Relaxed point defects in Hg3SeS2 (Cc)

Each is one defect in a periodic cell, named by the atoms that it adds and removes. Nearby atoms may have rearranged, and its site needn't be the most stable one. Unless it was free, the lattice is the bulk crystal's, which may come from another functional.

One interstitial Be atom (BeHg24S16Se8, charge +2), relaxed in r2SCAN+rVV10:
49
Lattice="-6.1089 -6.3432 6.8853 -6.1089 6.3432 6.8853 -8.5297 -6.3432 -6.9116" pbc="T T T"
Hg -9.866 -7.269 -3.578
Hg -9.671 -3.335 -3.611
S -10.962 -5.252 -2.599
S -7.297 -3.143 -2.602
Hg -11.222 -9.402 -0.217
Hg -10.945 -5.36 -0.067
Hg -7.373 -3.053 -0.069
Hg -14.569 -11.635 0.034
Hg -14.47 -7.489 0.095
Hg -3.685 -1.296 0.051
Hg -10.889 -1.122 0.15
Hg -14.513 -3.073 0.446
S -12.085 -3.24 0.839
S -8.437 -0.957 0.841
S -1.214 -1.03 0.768
S -12.078 -7.38 0.946
Se -8.495 -5.218 0.931
S -4.954 -3.28 0.915
Hg -8.358 -1.186 3.345
Hg -11.934 -3.368 3.436
Hg -15.793 -5.261 3.472
Hg -4.741 -3.165 3.472
Hg -4.858 1.228 3.471
Hg -12.264 -7.355 3.553
Hg -8.405 -5.265 3.61
Hg -12.21 1.136 3.596
Hg -8.859 2.915 3.627
Se -13.394 -1.177 4.042
S -6.172 3.342 3.964
S -16.939 -3.125 4.226
Se -9.729 -7.427 4.3
S -13.377 -5.235 4.311
S -9.62 -3.156 4.341
Se -5.95 -1.004 4.35
Se -16.855 -7.487 4.361
S -6 -5.193 4.37
S -9.782 0.762 4.359
Hg -13.575 -0.88 6.555
Hg -9.782 1.167 6.849
Hg -13.362 -5.206 6.872
Hg -9.713 -3.063 6.907
Se -10.838 -5.339 7.707
S -7.27 -3.183 7.689
Se -7.293 1.027 7.718
Se -18.174 -5.242 7.791
S -14.287 -3.061 7.926
S -11.179 -1.245 7.92
Be -12.524 -2.537 8.858
Hg -10.764 -0.833 10.636

One interstitial Be atom (BeHg24S16Se8), loosely relaxed in r2SCAN+rVV10:
49
Lattice="-6.1089 -6.3432 6.8853 -6.1089 6.3432 6.8853 -8.5297 -6.3432 -6.9116" pbc="T T T"
Hg -10.044 -7.445 -3.493
Hg -9.526 -3.386 -3.48
S -10.913 -5.29 -2.503
S -7.149 -3.17 -2.538
Hg -3.454 -1.21 -0.16
Hg -14.482 -3.263 -0.061
Hg -14.497 -7.578 0.035
Hg -10.839 -5.431 0.117
Hg -7.204 -3.27 0.061
Hg -10.876 -1.17 0.159
S -12.053 -7.558 0.803
S -4.733 -3.227 0.762
S -12.061 -3.313 0.856
S -8.419 -1.178 0.896
Se -8.316 -5.485 1.036
Be -8.04 -5.744 3.259
Hg -4.903 -3.482 3.305
Hg -12.054 -7.47 3.37
Hg -15.734 -5.292 3.445
Hg -12.326 -3.216 3.4
Hg -8.508 -0.933 3.453
Hg -4.779 0.976 3.476
Hg -12.087 1.057 3.492
Hg -9.116 -3.967 4.013
Se -9.444 -7.331 4.077
S -6.164 -5.546 4.16
S -17.113 -3.301 4.214
Se -13.614 -1.005 4.177
S -9.649 1.242 4.226
S -13.281 -5.394 4.252
Se -6.005 -1.251 4.269
S -5.96 3.064 4.285
Se -16.822 -7.536 4.357
S -10.457 -2.015 4.793
Hg -13.351 -5.46 6.835
Hg -6.219 -5.433 6.77
Hg -16.912 -3.275 6.792
Hg -13.216 -1.222 6.782
Hg -9.789 0.94 6.758
Hg -9.711 -3.059 7.105
S -14.489 -3.31 7.587
Se -10.819 -5.388 7.688
Se -18.315 -5.336 7.675
S -7.24 -3.309 7.735
Se -7.247 0.945 7.702
S -7.214 5.127 7.732
S -10.932 -0.988 7.951
Hg -14.416 -3.191 10.141
Hg -10.773 -1.175 10.522
